Relaxed structures: Pmc21 ScAlN2(100) [wurtzite (11-20)] on Cmc21 BaZnF4(110)

3 cells of ScAlN2(100) on 2 of BaZnF4(110), with [010] along [001]; the film is strained by +0.9% and −2.5% in the plane and +1.1% along its normal. The learned potential PET-MAD placed the film on the substrate, for up to three pairs of terminations. DFT then relaxed up to 6 Å on each side of the interface, with the rest of the substrate held and the rest of the film rigid, and the same atoms of each slab alone.

The interface (Al36Ba20F80N72Sc36Zn20), relaxed in r2SCAN+rVV10:
264
Lattice="5.7647 0 0 0 14.933 0 0 0 53.76" pbc="T T F"
F 2.634 0.116 7.125
F 2.634 7.583 7.125
Ba 0.085 6.824 7.377
Ba 0.085 14.29 7.377
F 4.396 4.8 7.788
F 4.396 12.267 7.788
F 1.274 4.52 7.899
F 1.274 11.987 7.899
Zn 5.57 3.393 8.443
Zn 5.57 10.86 8.443
F 0.803 1.718 8.569
F 0.803 9.185 8.569
F 3.878 2.395 8.674
F 3.878 9.861 8.674
Zn 2.718 0.856 8.952
Zn 2.718 8.323 8.952
F 4.282 7.144 9.39
F 4.282 14.611 9.39
F 1.469 6.858 9.562
F 1.469 14.325 9.562
Ba 2.869 4.675 10.022
Ba 2.869 12.142 10.022
F 5.593 3.765 10.415
F 5.593 11.232 10.415
F 2.584 1.666 10.974
F 2.584 9.133 10.974
Ba 5.748 0.733 11.291
Ba 5.748 8.199 11.291
F 4.364 6.037 11.9
F 4.364 13.503 11.9
F 1.377 5.622 12.017
F 1.377 13.089 12.017
Zn 5.557 4.536 12.363
Zn 5.557 12.003 12.363
F 3.696 3.69 12.612
F 3.696 11.157 12.612
F 0.813 2.923 12.837
F 0.813 10.39 12.837
Zn 2.674 2.077 13.086
Zn 2.674 9.544 13.086
F 4.236 0.943 13.42
F 4.236 8.41 13.42
F 1.475 0.555 13.534
F 1.475 8.022 13.534
Ba 2.872 5.891 14.16
Ba 2.872 13.358 14.16
F 5.519 4.965 14.433
F 5.519 12.431 14.433
F 2.636 2.837 15.058
F 2.636 10.304 15.058
Ba 5.754 1.911 15.331
Ba 5.754 9.377 15.331
F 4.358 7.247 15.957
F 4.358 14.713 15.957
F 1.354 6.859 16.071
F 1.354 14.325 16.071
Zn 5.557 5.725 16.405
Zn 5.557 13.191 16.405
F 3.696 4.879 16.654
F 3.696 12.345 16.654
F 0.813 4.112 16.879
F 0.813 11.578 16.879
Zn 2.674 3.266 17.128
Zn 2.674 10.732 17.128
F 4.236 2.132 17.461
F 4.236 9.598 17.461
F 1.475 1.744 17.575
F 1.475 9.21 17.575
Ba 2.872 7.08 18.202
Ba 2.872 14.546 18.202
F 5.519 6.153 18.474
F 5.519 13.62 18.474
F 2.636 4.026 19.1
F 2.636 11.492 19.1
Ba 5.754 3.099 19.372
Ba 5.754 10.566 19.372
F 4.358 0.969 19.999
F 4.358 8.435 19.999
F 1.354 0.581 20.113
F 1.354 8.047 20.113
Zn 5.557 6.913 20.446
Zn 5.557 14.38 20.446
F 3.696 6.067 20.695
F 3.696 13.534 20.695
F 0.813 5.3 20.921
F 0.813 12.767 20.921
Zn 2.674 4.454 21.169
Zn 2.674 11.921 21.169
F 4.21 3.27 21.47
F 4.252 10.805 21.545
F 1.44 2.972 21.621
F 1.473 10.402 21.557
Ba 2.811 0.86 22.241
Ba 2.871 8.335 22.242
F 0.052 0.202 22.38
F 5.426 7.596 22.394
F 2.629 12.321 23.246
F 2.898 4.822 23.256
Ba 5.583 4.15 23.484
Ba 0.067 11.6 23.509
F 4.256 1.957 24.095
F 0.996 6.387 24.15
F 1.349 9.372 24.116
F 1.172 2.104 24.229
F 4.422 9.566 24.174
F 4.626 13.823 24.161
Zn 5.74 0.549 24.404
Zn 5.622 8.006 24.422
F 3.706 7.218 24.716
F 1.904 14.68 24.672
Zn 2.516 5.656 25.069
Zn 3.09 13.124 25.065
F 1.345 4.248 25.983
F 3.999 4.942 26.041
F 4.257 11.694 25.973
F 1.611 12.416 26.043
F 4.777 0.448 26.167
F 0.82 7.901 26.186
Ba 2.793 2.068 26.338
Ba 2.814 9.517 26.342
Sc 4.35 5.958 27.956
Sc 1.249 13.428 27.955
N 1.327 0.541 28.05
Sc 0.759 3.836 28.091
N 4.271 8.006 28.054
Sc 4.841 11.301 28.088
Sc 5.088 0.784 28.217
N 4.734 2.946 28.201
Sc 0.509 8.248 28.226
N 0.867 10.411 28.199
N 5.055 13.296 28.446
N 0.54 5.83 28.457
N 1.945 2.985 29.581
N 3.656 10.452 29.582
Al 1.992 1.107 29.733
Al 3.732 3.529 29.714
N 3.454 5.413 29.679
Al 3.608 8.572 29.736
Al 1.869 10.997 29.712
N 2.145 12.881 29.677
N 3.752 0.521 29.799
N 1.849 7.988 29.803
Al 1.741 6.125 29.878
Al 3.86 13.592 29.873
Sc 4.619 5.961 31.342
Sc 0.982 13.431 31.34
N 1.037 0.694 31.378
N 4.621 3.217 31.419
Sc 0.962 3.508 31.376
N 4.565 8.155 31.378
N 0.98 10.689 31.419
Sc 4.638 10.973 31.378
Sc 4.724 1.071 31.473
N 0.933 5.638 31.517
Sc 0.876 8.543 31.473
N 4.667 13.101 31.513
N 3.623 0.503 33.087
Al 1.87 1.132 33.087
N 1.975 3.01 33.087
Al 3.734 3.612 33.087
N 3.623 5.48 33.087
Al 1.87 6.109 33.087
N 1.975 7.987 33.087
Al 3.734 8.59 33.087
N 3.623 10.458 33.087
Al 1.87 11.087 33.087
N 1.975 12.965 33.087
Al 3.734 13.568 33.087
N 0.981 0.726 34.766
Sc 4.657 1.044 34.766
N 4.614 3.196 34.765
Sc 0.939 3.537 34.767
N 0.981 5.703 34.766
Sc 4.657 6.022 34.766
N 4.614 8.173 34.765
Sc 0.939 8.514 34.767
N 0.981 10.681 34.766
Sc 4.657 10.999 34.766
N 4.614 13.151 34.765
Sc 0.939 13.492 34.767
N 3.623 0.503 36.444
Al 1.87 1.132 36.444
N 1.975 3.01 36.444
Al 3.734 3.612 36.444
N 3.623 5.48 36.444
Al 1.87 6.109 36.444
N 1.975 7.987 36.444
Al 3.734 8.59 36.444
N 3.623 10.458 36.444
Al 1.87 11.087 36.444
N 1.975 12.965 36.444
Al 3.734 13.568 36.444
N 0.981 0.726 38.123
Sc 4.657 1.044 38.123
N 4.614 3.196 38.122
Sc 0.939 3.537 38.124
N 0.981 5.703 38.123
Sc 4.657 6.022 38.123
N 4.614 8.173 38.122
Sc 0.939 8.514 38.124
N 0.981 10.681 38.123
Sc 4.657 10.999 38.123
N 4.614 13.151 38.122
Sc 0.939 13.492 38.124
N 3.623 0.503 39.801
Al 1.87 1.132 39.801
N 1.975 3.01 39.801
Al 3.734 3.612 39.801
N 3.623 5.48 39.801
Al 1.87 6.109 39.801
N 1.975 7.987 39.801
Al 3.734 8.59 39.801
N 3.623 10.458 39.801
Al 1.87 11.087 39.801
N 1.975 12.965 39.801
Al 3.734 13.568 39.801
N 0.981 0.726 41.48
Sc 4.657 1.044 41.48
N 4.614 3.196 41.48
Sc 0.939 3.537 41.481
N 0.981 5.703 41.48
Sc 4.657 6.022 41.48
N 4.614 8.173 41.48
Sc 0.939 8.514 41.481
N 0.981 10.681 41.48
Sc 4.657 10.999 41.48
N 4.614 13.151 41.48
Sc 0.939 13.492 41.481
Al 1.879 1.129 43.124
Al 3.717 3.614 43.124
Al 1.879 6.107 43.124
Al 3.717 8.592 43.124
Al 1.879 11.084 43.124
Al 3.717 13.57 43.124
N 3.636 0.511 43.174
N 1.959 3.003 43.175
N 3.636 5.489 43.174
N 1.959 7.981 43.175
N 3.636 10.467 43.174
N 1.959 12.959 43.175
N 1.003 0.686 44.79
N 4.596 3.174 44.789
N 1.003 5.664 44.79
N 4.596 8.152 44.789
N 1.003 10.642 44.79
N 4.596 13.129 44.789
Sc 4.699 1.036 44.873
Sc 0.902 3.526 44.876
Sc 4.699 6.014 44.873
Sc 0.902 8.504 44.876
Sc 4.699 10.992 44.873
Sc 0.902 13.481 44.876
Al 2.079 1.202 46.214
Al 3.524 3.692 46.215
Al 2.079 6.18 46.214
Al 3.524 8.67 46.215
Al 2.079 11.158 46.214
Al 3.524 13.647 46.215
N 3.676 0.464 46.52
N 1.927 2.952 46.52
N 3.676 5.442 46.52
N 1.927 7.93 46.52
N 3.676 10.419 46.52
N 1.927 12.908 46.52
